Relaxed structures: Sc2Ir6B

Films of Sc2Ir6B with (111) faces were cut to different thicknesses. Each has the bulk's composition, and bare surfaces. Indices refer to the conventional cell of the ordered crystal (Fm-3m). The in-plane lattice was held at the bulk's, and all atoms relaxed.

The (111) surface of Sc2Ir6B (Fm-3m), 4.6 Å film, relaxed in r2SCAN:
9
Lattice="5.6644 0 0 -2.8322 4.9055 0 0 0 15.3873" pbc="T T F"
Sc 0 0 6.379
Ir 2.832 0.156 6.641
Ir 1.551 2.375 6.641
Ir 4.113 2.375 6.641
B 0 3.27 7.694
Ir 0 1.479 8.746
Ir -1.551 4.166 8.746
Ir 1.551 4.166 8.746
Sc 2.832 1.635 9.008

The (111) surface of Sc2Ir6B (Fm-3m), 4.6 Å film, relaxed in PBEsol:
9
Lattice="5.6367 0 0 -2.8184 4.8815 0 0 0 15.3873" pbc="T T F"
Sc 0 0 6.388
Ir 2.818 0.154 6.645
Ir 1.543 2.364 6.645
Ir 4.094 2.364 6.645
B 0 3.254 7.694
Ir 0 1.473 8.742
Ir -1.543 4.145 8.742
Ir 1.543 4.145 8.742
Sc 2.818 1.627 8.999

The (111) surface of Sc2Ir6B (Fm-3m), 4.6 Å film, relaxed in r2SCAN+SOC:
9
Lattice="5.6634 0 0 -2.8317 4.9047 0 0 0 15.3873" pbc="T T F"
Sc 0 0 6.363
Ir 2.832 0.156 6.643
Ir 1.551 2.374 6.643
Ir 4.112 2.374 6.643
B 0 3.27 7.694
Ir 0 1.478 8.744
Ir -1.551 4.165 8.744
Ir 1.551 4.165 8.744
Sc 2.832 1.635 9.024

The (111) surface of Sc2Ir6B (Fm-3m), 9.2 Å film, relaxed in r2SCAN:
18
Lattice="5.6644 0 0 -2.8322 4.9055 0 0 0 19.9898" pbc="T T F"
Sc 0 0 6.469
Ir 2.832 0.124 6.587
Ir 1.524 2.391 6.587
Ir 4.141 2.391 6.587
B 0 3.27 7.649
Ir 0 1.569 8.888
Sc 2.832 1.635 8.852
Ir -1.474 4.121 8.888
Ir 1.474 4.121 8.888
Ir 1.359 0.784 11.102
Ir 4.306 0.784 11.102
Sc 0 3.27 11.138
Ir 2.832 3.337 11.102
B 2.832 1.635 12.34
Ir -1.308 2.515 13.403
Ir 1.308 2.515 13.403
Ir 0 4.781 13.403
Sc 0 0 13.521

The (111) surface of Sc2Ir6B (Fm-3m), 9.2 Å film, relaxed in PBEsol:
18
Lattice="5.6367 0 0 -2.8184 4.8815 0 0 0 19.9898" pbc="T T F"
Sc 0 0 6.489
Ir 2.818 0.123 6.601
Ir 1.516 2.379 6.601
Ir 4.121 2.379 6.601
B 0 3.254 7.667
Ir 0 1.559 8.895
Sc 2.818 1.627 8.857
Ir -1.469 4.102 8.895
Ir 1.469 4.102 8.895
Ir 1.35 0.779 11.095
Ir 4.287 0.779 11.095
Sc 0 3.254 11.132
Ir 2.818 3.323 11.095
B 2.818 1.627 12.323
Ir -1.303 2.502 13.389
Ir 1.303 2.502 13.389
Ir 0 4.759 13.389
Sc 0 0 13.5

The (111) surface of Sc2Ir6B (Fm-3m), 9.2 Å film, relaxed in r2SCAN+SOC:
18
Lattice="5.6634 0 0 -2.8317 4.9047 0 0 0 19.9898" pbc="T T F"
Sc 0 0 6.464
Ir 2.832 0.124 6.585
Ir 1.524 2.39 6.585
Ir 4.14 2.39 6.585
B 0 3.27 7.651
Ir 0 1.569 8.886
Sc 2.832 1.635 8.857
Ir -1.473 4.12 8.886
Ir 1.473 4.12 8.886
Ir 1.358 0.784 11.104
Ir 4.305 0.784 11.104
Sc 0 3.27 11.133
Ir 2.832 3.336 11.104
B 2.832 1.635 12.339
Ir -1.308 2.515 13.404
Ir 1.308 2.515 13.404
Ir 0 4.78 13.404
Sc 0 0 13.526

The (111) surface of Sc2Ir6B (Fm-3m), 13.8 Å film, relaxed in r2SCAN:
27
Lattice="5.6644 0 0 -2.8322 4.9055 0 0 0 24.5923" pbc="T T F"
Sc 0 0 6.454
Ir 2.832 0.13 6.585
Ir 1.529 2.388 6.585
Ir 4.135 2.388 6.585
B 0 3.27 7.64
Ir 0 1.569 8.866
Sc 2.832 1.635 8.861
Ir -1.473 4.121 8.866
Ir 1.473 4.121 8.866
Ir 1.363 0.787 11.091
Ir 4.301 0.787 11.091
Sc 0 3.27 11.146
Ir 2.832 3.331 11.091
B 2.832 1.635 12.296
Sc 0 0 13.447
Ir -1.363 2.483 13.501
Ir 1.363 2.483 13.501
Ir 0 4.845 13.501
Sc 2.832 1.635 15.731
Ir 0 1.701 15.727
Ir -1.359 4.055 15.727
Ir 1.359 4.055 15.727
B 0 0 16.952
Ir 1.529 0.883 18.007
Ir 4.135 0.883 18.007
Ir 2.832 3.14 18.007
Sc 0 3.27 18.139

The (111) surface of Sc2Ir6B (Fm-3m), 13.8 Å film, relaxed in PBEsol:
27
Lattice="5.6367 0 0 -2.8184 4.8815 0 0 0 24.5923" pbc="T T F"
Sc 0 0 6.483
Ir 2.818 0.128 6.61
Ir 1.52 2.377 6.61
Ir 4.117 2.377 6.61
B 0 3.254 7.67
Ir 0 1.559 8.884
Sc 2.818 1.627 8.876
Ir -1.469 4.102 8.884
Ir 1.469 4.102 8.884
Ir 1.356 0.783 11.095
Ir 4.281 0.783 11.095
Ir 2.818 3.316 11.095
Sc 0 3.254 11.152
B 2.818 1.627 12.296
Sc 0 0 13.44
Ir -1.356 2.472 13.497
Ir 1.356 2.472 13.497
Ir 0 4.82 13.497
Sc 2.818 1.627 15.717
Ir 0 1.696 15.708
Ir -1.35 4.034 15.708
Ir 1.35 4.034 15.708
B 0 0 16.922
Ir 1.52 0.878 17.982
Ir 4.117 0.878 17.982
Ir 2.818 3.126 17.982
Sc 0 3.254 18.109

The (111) surface of Sc2Ir6B (Fm-3m), 13.8 Å film, relaxed in r2SCAN+SOC:
27
Lattice="5.6634 0 0 -2.8317 4.9047 0 0 0 24.5923" pbc="T T F"
Sc 0 0 6.451
Ir 2.832 0.129 6.582
Ir 1.528 2.388 6.582
Ir 4.136 2.388 6.582
B 0 3.27 7.641
Ir 0 1.57 8.865
Sc 2.832 1.635 8.864
Ir -1.472 4.12 8.865
Ir 1.472 4.12 8.865
Ir 1.363 0.787 11.092
Ir 4.3 0.787 11.092
Sc 0 3.27 11.147
Ir 2.832 3.33 11.092
B 2.832 1.635 12.296
Sc 0 0 13.446
Ir -1.363 2.483 13.5
Ir 1.363 2.483 13.5
Ir 0 4.844 13.5
Sc 2.832 1.635 15.729
Ir 0 1.7 15.727
Ir -1.359 4.055 15.727
Ir 1.359 4.055 15.727
B 0 0 16.952
Ir 1.528 0.882 18.011
Ir 4.136 0.882 18.011
Ir 2.832 3.141 18.011
Sc 0 3.27 18.142

The (111) surface of Sc2Ir6B (Fm-3m), 18.4 Å film, relaxed in r2SCAN:
36
Lattice="5.6644 0 0 -2.8322 4.9055 0 0 0 29.1949" pbc="T T F"
Sc 0 0 6.447
Ir 2.832 0.13 6.572
Ir 1.529 2.388 6.572
Ir 4.135 2.388 6.572
B 0 3.27 7.629
Ir 0 1.569 8.854
Sc 2.832 1.635 8.851
Ir -1.473 4.121 8.854
Ir 1.473 4.121 8.854
Ir 1.362 0.786 11.082
Ir 4.302 0.786 11.082
Sc 0 3.27 11.138
Ir 2.832 3.333 11.082
B 2.832 1.635 12.283
Sc 0 0 13.442
Ir -1.367 2.481 13.485
Ir 1.367 2.481 13.485
Ir 0 4.849 13.485
Ir 0 1.691 15.71
Ir -1.367 4.06 15.71
Ir 1.367 4.06 15.71
Sc 2.832 1.635 15.753
B 0 0 16.912
Ir 1.47 0.849 18.113
Ir 4.194 0.849 18.113
Ir 2.832 3.208 18.113
Sc 0 3.27 18.057
Sc 0 0 20.344
Ir 2.832 0.066 20.341
Ir 1.473 2.42 20.341
Ir 4.191 2.42 20.341
B 0 3.27 21.566
Ir 0 1.505 22.623
Ir -1.529 4.153 22.623
Ir 1.529 4.153 22.623
Sc 2.832 1.635 22.748

The (111) surface of Sc2Ir6B (Fm-3m), 18.4 Å film, relaxed in PBEsol:
36
Lattice="5.6367 0 0 -2.8184 4.8815 0 0 0 29.1949" pbc="T T F"
Sc 0 0 6.487
Ir 2.818 0.128 6.608
Ir 1.52 2.377 6.608
Ir 4.117 2.377 6.608
B 0 3.254 7.67
Ir 0 1.559 8.884
Sc 2.818 1.627 8.876
Ir -1.468 4.102 8.884
Ir 1.468 4.102 8.884
Ir 1.354 0.782 11.097
Ir 4.282 0.782 11.097
Ir 2.818 3.318 11.097
Sc 0 3.254 11.154
B 2.818 1.627 12.295
Sc 0 0 13.447
Ir -1.359 2.47 13.492
Ir 1.359 2.47 13.492
Ir 0 4.823 13.492
Sc 2.818 1.627 15.748
Ir 0 1.685 15.703
Ir -1.359 4.039 15.703
Ir 1.359 4.039 15.703
B 0 0 16.9
Sc 0 3.254 18.041
Ir 1.464 0.845 18.098
Ir 4.173 0.845 18.098
Ir 2.818 3.191 18.098
Sc 0 0 20.319
Ir 2.818 0.068 20.311
Ir 1.468 2.407 20.311
Ir 4.168 2.407 20.311
B 0 3.254 21.525
Ir 0 1.499 22.587
Ir -1.52 4.132 22.587
Ir 1.52 4.132 22.587
Sc 2.818 1.627 22.707

The (111) surface of Sc2Ir6B (Fm-3m), 18.4 Å film, relaxed in r2SCAN+SOC:
36
Lattice="5.6634 0 0 -2.8317 4.9047 0 0 0 29.1949" pbc="T T F"
Sc 0 0 6.442
Ir 2.832 0.129 6.569
Ir 1.528 2.388 6.569
Ir 4.135 2.388 6.569
B 0 3.27 7.629
Ir 0 1.57 8.854
Sc 2.832 1.635 8.855
Ir -1.472 4.12 8.854
Ir 1.472 4.12 8.854
Ir 1.362 0.786 11.083
Ir 4.302 0.786 11.083
Sc 0 3.27 11.139
Ir 2.832 3.332 11.083
B 2.832 1.635 12.285
Sc 0 0 13.443
Ir -1.367 2.481 13.485
Ir 1.367 2.481 13.485
Ir 0 4.848 13.485
Ir 0 1.691 15.71
Ir -1.367 4.059 15.71
Ir 1.367 4.059 15.71
Sc 2.832 1.635 15.752
B 0 0 16.91
Ir 1.47 0.849 18.112
Ir 4.193 0.849 18.112
Ir 2.832 3.207 18.112
Sc 0 3.27 18.056
Sc 0 0 20.34
Ir 2.832 0.065 20.341
Ir 1.472 2.42 20.341
Ir 4.191 2.42 20.341
B 0 3.27 21.565
Ir 0 1.505 22.625
Ir -1.528 4.152 22.625
Ir 1.528 4.152 22.625
Sc 2.832 1.635 22.753
